Relaxed surfaces of MgCs6Sn8 (Pa-3)

Miller indices refer to the conventional cell with roughly a = 14.2 Å. A slab's termination, or an adsorbate's site, needn't be the most stable one. Unless it was free, the lattice is the bulk crystal's, which may come from another functional.

A (111) slab (48 Cs, 8 Mg and 64 Sn atoms), relaxed in r2SCAN with the first 94 atoms held:
120
Lattice="20.7105 0 0 10.3552 17.9358 0 0 0 36.833" pbc="T T F"
Sn 9.068 0.743 12.601
Sn 15.533 7.482 12.601
Sn 6.464 9.711 12.601
Sn 7.903 3.372 12.955
Sn 13.838 5.158 12.955
Sn 9.324 9.406 12.955
Cs 19.952 2.872 13.139
Cs 28.958 15.843 13.139
Cs 13.222 17.156 13.139
Sn 15.067 0.111 13.416
Sn 2.918 4.831 13.416
Sn 13.081 12.993 13.416
Cs 19.392 7.616 13.949
Cs 25.13 12.986 13.949
Cs 17.61 15.27 13.949
Mg 5.178 2.989 14.189
Mg 15.533 2.989 14.189
Mg 10.355 11.957 14.189
Mg 20.71 11.957 14.189
Cs 23.811 8.644 14.428
Cs 16.291 10.928 14.428
Cs 22.029 16.299 14.428
Sn 7.437 1.147 14.962
Sn 15.998 5.867 14.962
Sn 7.63 10.921 14.962
Cs 11.114 3.106 15.239
Cs 7.489 6.758 15.239
Cs 12.463 8.071 15.239
Sn 17.227 0.821 15.423
Sn 2.452 2.606 15.423
Sn 11.386 14.509 15.423
Sn 21.997 5.236 15.777
Sn 14.246 14.204 15.777
Sn 25.888 16.432 15.777
Sn 14.304 1.089 16.183
Sn 4.147 5.004 16.183
Sn 12.615 11.843 16.183
Sn 19.482 10.71 16.645
Sn 22.405 11.516 16.645
Sn 20.245 13.645 16.645
Cs 18.634 3.868 17.392
Cs 28.755 14.203 17.392
Cs 14.743 17.801 17.392
Sn 10.355 5.979 17.879
Cs 7.286 3.295 18.203
Cs 14.214 4.662 18.203
Cs 9.566 9.979 18.203
Cs 21.5 7.957 18.63
Cs 16.851 13.273 18.63
Cs 23.78 14.641 18.63
Sn 20.71 11.957 18.954
Cs 16.322 0.135 19.441
Cs 2.311 3.733 19.441
Cs 12.432 14.068 19.441
Sn 10.821 4.291 20.188
Sn 8.661 6.419 20.188
Sn 11.584 7.226 20.188
Sn 18.451 6.093 20.65
Sn 26.919 12.932 20.65
Sn 16.762 16.846 20.65
Sn 5.178 1.503 21.056
Sn 16.82 3.732 21.056
Sn 9.068 12.7 21.056
Sn 19.68 3.427 21.41
Sn 28.613 15.33 21.41
Sn 13.838 17.115 21.41
Cs 18.602 9.864 21.594
Cs 23.577 11.178 21.594
Cs 19.952 14.829 21.594
Sn 23.436 7.015 21.871
Sn 15.067 12.068 21.871
Sn 23.628 16.789 21.871
Cs 9.037 1.637 22.404
Cs 14.775 7.008 22.404
Cs 7.255 9.291 22.404
Mg 10.355 5.979 22.644
Mg 20.71 5.979 22.644
Mg 15.533 14.946 22.644
Mg 25.888 14.946 22.644
Cs 13.456 2.666 22.884
Cs 5.936 4.95 22.884
Cs 11.674 10.32 22.884
Sn 17.985 4.943 23.417
Sn 28.148 13.104 23.417
Sn 15.998 17.825 23.417
Cs 17.844 0.779 23.694
Cs 2.108 2.093 23.694
Cs 11.114 15.064 23.694
Sn 21.741 8.53 23.878
Sn 17.227 12.778 23.878
Sn 23.163 14.563 23.878
Sn 24.601 8.225 24.232
Sn 15.533 10.454 24.232
Sn 21.997 17.193 24.232
Sn 20.509 1.699 8.391
Sn 29.695 16.912 8.391
Sn 11.927 17.261 8.391
Cs 16.971 1.593 10.093
Cs 3.25 2.442 10.093
Cs 10.845 13.9 10.093
Sn 0 0 10.809
Cs 12.284 2.228 11.145
Cs 6.143 6.184 11.145
Cs 12.639 9.524 11.145
Sn 6.242 0.984 12.164
Sn 16.738 4.914 12.164
Sn 8.086 12.038 12.164
Sn 22.98 5.898 24.669
Sn 14.328 13.022 24.669
Sn 24.824 16.952 24.669
Cs 18.427 8.411 25.688
Cs 24.923 11.752 25.688
Cs 18.782 15.708 25.688
Sn 0 0 26.024
Cs 20.221 4.036 26.74
Cs 27.816 15.494 26.74
Cs 14.095 16.342 26.74
Sn 19.139 0.675 28.442
Sn 1.37 1.024 28.442
Sn 10.556 16.237 28.442

A (100) slab (24 Cs, 4 Mg and 32 Sn atoms), relaxed in r2SCAN with the first 24 atoms held:
60
Lattice="14.6445 0 0 0 14.6445 0 0 0 30.9803" pbc="T T F"
Cs 10.961 2.567 12.531
Cs 11.006 9.889 12.531
Sn 0.4 2.796 12.887
Sn 6.922 10.118 12.887
Cs 6.62 3.639 14.396
Cs 0.702 10.961 14.396
Sn 1.058 0.4 14.625
Sn 2.751 2.751 14.58
Sn 6.264 7.722 14.625
Sn 4.571 10.073 14.58
Cs 2.567 6.62 15.468
Cs 9.889 6.62 15.512
Cs 4.756 13.943 15.468
Cs 12.078 13.943 15.512
Sn 8.38 0.4 16.355
Sn 10.073 2.751 16.4
Sn 13.586 7.722 16.355
Sn 11.893 10.073 16.4
Cs 13.943 3.639 16.585
Cs 8.024 10.961 16.585
Sn 7.722 2.796 18.093
Sn 14.245 10.118 18.093
Cs 3.639 2.567 18.449
Cs 3.683 9.889 18.449
Cs 9.75 0.875 8.64
Cs 12.216 8.197 8.64
Sn 8.444 6.846 9.036
Sn 13.522 14.168 9.036
Sn 10.365 4.702 9.086
Sn 11.602 12.024 9.086
Cs 14.048 3.24 9.266
Cs 7.919 10.562 9.266
Sn 7.957 4.429 10.716
Sn 14.009 11.751 10.716
Cs 4.032 4.637 11.09
Cs 3.29 11.959 11.09
Sn 10.2 6.29 11.524
Sn 11.767 13.612 11.524
Mg 7.405 7.273 11.847
Mg 14.562 14.595 11.847
Sn 2.762 1.043 12.197
Sn 4.56 8.365 12.197
Sn 10.085 1.043 18.784
Sn 11.882 8.365 18.784
Mg 0.083 7.273 19.134
Mg 7.24 14.595 19.134
Sn 2.878 6.29 19.457
Sn 4.445 13.612 19.457
Cs 11.354 4.637 19.891
Cs 10.613 11.959 19.891
Sn 0.635 4.429 20.264
Sn 6.687 11.751 20.264
Cs 6.726 3.24 21.715
Cs 0.597 10.562 21.715
Sn 3.043 4.702 21.894
Sn 1.122 6.846 21.944
Sn 4.279 12.024 21.894
Sn 6.2 14.168 21.944
Cs 2.428 0.875 22.34
Cs 4.894 8.197 22.34

A (210) slab (48 Cs, 8 Mg and 64 Sn atoms), relaxed in r2SCAN with the first 38 atoms held:
120
Lattice="14.6445 0 0 0 32.7461 0 0 0 29.4785" pbc="T T F"
Cs 0.702 2.606 12.593
Cs 6.62 18.979 12.593
Sn 11.893 0.416 12.695
Sn 10.073 16.79 12.695
Sn 13.586 8.871 13.131
Sn 8.38 25.244 13.131
Cs 3.639 14.874 13.446
Cs 3.683 31.247 13.446
Sn 7.722 15.295 13.492
Sn 14.245 31.668 13.492
Cs 8.024 0.648 13.572
Sn 11.848 6.434 13.614
Cs 13.943 17.021 13.572
Sn 10.118 22.807 13.614
Cs 9.889 10.118 13.74
Cs 2.567 10.157 13.72
Cs 4.756 26.531 13.72
Cs 12.078 26.491 13.74
Mg 0 6.549 14.739
Mg 7.322 22.922 14.739
Cs 4.756 2.981 15.739
Cs 2.567 19.354 15.739
Cs 12.078 2.941 15.759
Cs 9.889 19.314 15.759
Sn 2.796 6.665 15.864
Cs 6.62 12.45 15.907
Sn 4.526 23.038 15.864
Cs 0.702 28.823 15.907
Sn 0.4 14.176 15.986
Cs 10.961 14.598 16.032
Sn 6.922 30.549 15.986
Cs 11.006 30.971 16.032
Sn 1.058 4.227 16.347
Sn 6.264 20.6 16.347
Sn 2.751 12.682 16.783
Sn 4.571 29.055 16.783
Cs 13.943 10.492 16.886
Cs 8.024 26.865 16.886
Mg 7.252 2.91 8.387
Cs 2.633 32.07 8.971
Cs 4.62 15.862 9.077
Sn 2.31 19.613 9.083
Sn 4.495 3.13 9.223
Sn 6.627 11.105 9.238
Sn 0.712 27.486 9.247
Cs 12.123 15.956 9.431
Cs 9.925 32.343 9.353
Cs 10.348 11.222 9.528
Cs 11.631 27.554 9.532
Cs 0.741 9.376 9.583
Cs 6.584 25.668 9.567
Sn 6.259 0.709 10.016
Sn 1.059 17.155 9.989
Cs 7.76 7.275 10.116
Cs 14.292 23.563 10.084
Sn 4.517 9.397 10.179
Sn 2.815 25.776 10.204
Sn 8.338 15.795 10.551
Sn 13.643 32.169 10.563
Cs 11.055 3.887 10.749
Sn 4.325 12.225 10.767
Sn 3.002 28.598 10.803
Cs 11.015 20.24 10.876
Sn 11.876 7.799 11.023
Sn 10.109 24.171 11.028
Sn 6.883 3.517 11.201
Sn 0.393 19.911 11.243
Mg 7.18 13.125 11.423
Mg 0.138 29.487 11.434
Sn 14.238 6.265 11.739
Sn 7.745 22.635 11.74
Sn 4.521 2.02 11.892
Sn 2.76 18.396 11.941
Cs 3.649 6.03 12.006
Cs 3.652 22.296 11.977
Sn 10.069 13.924 12.192
Sn 11.898 30.297 12.184
Sn 6.294 10.424 12.252
Sn 1.02 26.793 12.26
Sn 8.343 2.678 17.218
Sn 13.616 19.047 17.227
Sn 2.747 15.547 17.287
Sn 4.575 31.921 17.294
Cs 10.975 7.176 17.501
Sn 10.083 11.075 17.537
Cs 10.971 23.441 17.472
Sn 11.844 27.452 17.586
Sn 0.423 6.837 17.739
Sn 6.916 23.206 17.74
Mg 7.46 32.73 18.044
Mg 14.502 16.346 18.055
Sn 7.715 9.561 18.236
Sn 14.205 25.955 18.277
Sn 2.787 5.301 18.45
Sn 4.554 21.672 18.456
Cs 3.693 9.231 18.603
Sn 10.324 0.873 18.675
Sn 11.647 17.246 18.711
Cs 3.732 25.585 18.729
Sn 1.016 13.676 18.927
Sn 6.321 30.049 18.916
Sn 10.138 3.695 19.275
Sn 11.839 20.074 19.299
Cs 6.97 5.908 19.395
Cs 0.438 22.197 19.363
Sn 8.381 12.317 19.49
Sn 13.582 28.763 19.462
Cs 4.308 1.918 19.946
Cs 13.906 3.804 19.912
Cs 8.063 20.096 19.896
Cs 4.801 13.515 20.047
Cs 3.026 18.25 19.951
Cs 2.602 29.875 20.125
Sn 8.035 1.985 20.232
Sn 13.949 18.366 20.24
Sn 11.818 26.341 20.255
Sn 9.632 9.859 20.395
Cs 11.942 13.609 20.401
Cs 9.955 30.148 20.508
Mg 14.574 26.561 21.091

A (211) slab (48 Cs, 8 Mg and 64 Sn atoms), relaxed in r2SCAN with the first 82 atoms held:
120
Lattice="20.7105 0 0 0 25.3651 0 0 0 33.2869" pbc="T T F"
Cs 12.432 8.695 12.493
Cs 2.108 21.352 12.511
Cs 5.936 24.315 12.699
Mg 0 0 12.816
Mg 10.355 0 12.816
Cs 14.775 1.05 12.933
Cs 18.602 4.014 13.122
Sn 17.985 24.131 13.199
Sn 6.209 7.221 13.254
Cs 2.867 5.252 13.559
Sn 9.068 6.867 13.559
Cs 7.255 3.203 13.695
Cs 17.641 15.86 13.713
Cs 5.967 12.469 13.827
Sn 15.067 5.999 14.118
Cs 3.859 17.15 14.169
Sn 0 18.498 14.302
Cs 11.674 4.014 14.489
Sn 16.762 10.911 14.559
Sn 9.126 23.371 14.716
Sn 2.26 24.593 14.658
Sn 1.031 1.994 14.83
Cs 19.952 8.695 14.777
Sn 7.903 9.228 14.77
Cs 12.666 15.86 15.026
Sn 12.05 24.131 14.985
Sn 3.891 1.588 15.063
Sn 13.838 10.911 15.365
Sn 9.89 0.773 15.694
Sn 2.918 10.449 15.691
Cs 11.145 20.113 15.67
Sn 15.533 3.69 15.806
Mg 5.178 8.455 15.806
Mg 15.533 8.455 15.806
Sn 15.533 13.22 15.806
Sn 7.437 6.461 15.92
Sn 0.465 16.137 15.917
Cs 19.921 22.162 15.941
Sn 17.227 5.999 16.246
Sn 6.464 15.322 16.548
Cs 18.399 1.05 16.585
Sn 19.016 18.144 16.626
Sn 2.452 7.682 16.841
Cs 11.114 8.216 16.834
Sn 9.324 14.916 16.781
Sn 1.229 18.904 16.895
Sn 8.095 17.683 16.953
Sn 14.304 5.999 17.052
Cs 19.392 12.896 17.122
Sn 10.355 23.777 17.309
Cs 6.496 25.126 17.442
Sn 15.998 10.911 17.493
Cs 4.388 4.441 17.784
Cs 13.425 1.05 17.898
Cs 3.101 13.707 17.916
Sn 1.287 10.043 18.052
Cs 7.489 11.658 18.052
Sn 4.147 9.689 18.357
Sn 13.081 18.144 18.412
Cs 2.077 0.24 18.471
Cs 12.463 12.896 18.489
Cs 16.291 15.86 18.678
Mg 0 16.91 18.795
Mg 10.355 16.91 18.795
Cs 4.419 17.96 18.912
Cs 18.634 8.216 19.118
Cs 8.247 20.924 19.1
Sn 7.63 15.676 19.178
Sn 16.564 24.131 19.232
Cs 13.222 22.162 19.538
Sn 19.424 23.777 19.538
Cs 7.286 7.405 19.691
Cs 17.61 20.113 19.673
Cs 16.322 4.014 19.806
Sn 4.712 22.909 20.096
Sn 6.407 2.456 20.537
Cs 1.319 20.924 20.468
Sn 12.615 16.137 20.637
Sn 18.258 0.773 20.748
Sn 19.482 14.916 20.695
Cs 9.597 0.24 20.755
Sn 11.386 18.904 20.809
Sn 10.389 1.766 8.383
Cs 14.267 0.882 8.503
Cs 8.863 4.921 9.901
Sn 10.93 24.767 9.937
Sn 16.831 23.708 10.539
Sn 8.641 1.164 10.636
Sn 19.73 23.434 10.75
Sn 18.415 0.745 10.941
Sn 11.477 2.197 11.091
Cs 13.267 22.541 11.738
Cs 17.931 20.458 12.191
Sn 2.704 1.27 12.407
Cs 2.325 6.659 20.746
Sn 1.65 15.894 21.04
Sn 14.227 18.523 21.06
Sn 3.52 2.693 21.35
Sn 20.024 17.706 21.639
Mg 15.462 0.18 21.661
Sn 13.073 2.196 21.652
Cs 1.294 12.121 21.707
Mg 5.143 0.019 21.774
Sn 5.121 20.567 21.796
Sn 5.449 4.845 21.904
Sn 17.792 23.433 21.919
Sn 6.831 22.851 22.253
Cs 8.114 17.994 22.389
Sn 12.79 24.655 22.452
Cs 0.764 0.012 22.816
Cs 9.309 4.08 22.889
Sn 3.924 22.898 23.064
Cs 16.641 16.252 23.15
Sn 20.627 15.419 23.345
Sn 5.596 2.457 23.507
Cs 2.395 18.647 23.949
Sn 11.615 1.35 24.098
Sn 14.461 1.283 24.187
Cs 15.17 22.79 24.611
Cs 8.114 25.133 24.987
